V5RuSi2 (P-4m2)

V5RuSi2 was derived from V5RuGe2 (P-4m2; itself a constructed crystal) by replacing Ge by Si.

How was it computed?
The geometry is from r2SCAN (500 eV cutoff) under symmetry constraints. Values from the hybrid HSE06 and PBEsol follow a separate relaxation.

Computing times, on virtual CPUs of a shared AMD EPYC server
Method | k-points | One run
r2SCAN | 8×8×8 | 66 s on 1 CPU
PBEsol | 8×8×8 | 54 s on 1 CPU
r2SCAN+SOC | 8×8×8 | 80 s on 2 CPUs
HSEsol | 7×7×7 | 57 s on 4 CPUs
HSE06 | 7×7×7 | 60 s on 4 CPUs
One run is the wall time to compute the 8-atom cell from scratch, at fixed geometry with those k-points, plus any analysis of its bands, orbitals and charges, which differs between methods.

The resistivity is only the part that phonons cause in a perfect, ordered crystal, by the Boltzmann equation with harmonic phonons and no thermal expansion. In tests, half of 74 compounds measured 1.1 to 2 times r2SCAN's value, or 1.2 to 2.1 times PBEsol's, in part from their defects. A quarter measured more, carbides often several times as much, and a few about a third less than was computed. The mean over directions is the inverse of the mean conductivity, and is near a polycrystal's value. HSE06 tends to make a metal's bands too wide and its moments too large, so a GGA is often nearer to measurement.

Where are the atoms?
The crystal is tetragonal, P-4m2 (No. 115), with a = 4.644 Å, c = 4.706 Å. Its sites are V 1a (0, 0, 0), 4k (0.251, 1/2, 0.249); Si 2g (1/2, 0, 0.242); Ru 1d (0, 0, 1/2).

What does the calculation predict?
Method | Formation energy (eV/atom) | Volume per atom (Å³) | Resistivity from phonons at 300 K (mean over directions), in μΩ cm | Bulk modulus (GPa)
r2SCAN | −0.635 | 12.69 | 50.0 | n/a
HSE06 | −0.714 | 12.51 | n/a | n/a
PBEsol | −0.633 | 12.50 | 45.4 | 231

It has no band gap in r2SCAN, and the states at the Fermi level are mainly V d. It has none in HSEsol or HSE06 either.

What is known of its stability?
At 0 K, r2SCAN finds no imaginary vibration in a supercell of 216 atoms.